Relaxed surfaces of CuHg2GaTe4 (I-42m)

Miller indices refer to the conventional cell with roughly a = 6.4 Å, c = 12.8 Å. A slab's termination, or an adsorbate's site, needn't be the most stable one. Unless it was free, the lattice is the bulk crystal's, which may come from another functional.

A (215) slab (6 Cu, 6 Ga, 12 Hg and 24 Te atoms), relaxed in r2SCAN+rVV10 with the first 18 atoms held:
48
Lattice="11.6942 0 0 -3.4405 11.1766 0 0 0 25.1528" pbc="T T F"
Ga 1.79 2.133 10.528
Te 3.481 8.605 10.877
Hg 0.895 9.702 10.997
Te 5.827 5.179 11.134
Cu 3.441 6.095 11.465
Te 8.605 1.469 11.833
Hg 5.986 2.488 11.933
Te 7.544 9.127 12.015
Ga 5.091 10.058 12.402
Te -1.472 5.353 12.751
Hg 7.637 6.451 12.87
Te 0.875 1.927 13.008
Cu 10.182 2.844 13.339
Te 0.212 9.394 13.706
Hg -2.407 10.413 13.807
Te 2.591 5.876 13.889
Ga 0.139 6.806 14.275
Te 5.27 2.102 14.625
Te 5.552 4.14 6.847
Te 7.478 0.555 7.274
Te 7.11 8.027 7.926
Cu 5.638 1.983 8.187
Hg 3.367 4.586 8.205
Te 9.265 4.472 8.312
Hg 4.826 9.424 8.443
Ga 6.929 5.532 8.671
Te 0.312 0.768 8.881
Hg 9.381 1.707 8.962
Te -0.806 8.711 9.102
Cu 8.482 9.463 9.59
Hg -1.162 6.219 9.998
Te 4.247 1.257 10.161
Te 1.614 4.791 10.157
Hg 2.611 3.197 14.795
Te 4.072 9.934 14.923
Hg 4.547 7.24 15.201
Cu 1.614 10.738 15.404
Ga 7.087 3.623 15.538
Te 9.491 2.766 15.866
Te 7.011 6.187 15.859
Hg 9.694 0.016 15.97
Cu 9.072 7.494 16.462
Te 8.59 9.962 16.711
Te -0.258 6.919 16.894
Hg -0.043 4.225 17.012
Ga 2.391 0.255 17.364
Te 2.216 2.81 17.635
Te 1.152 10.485 17.893
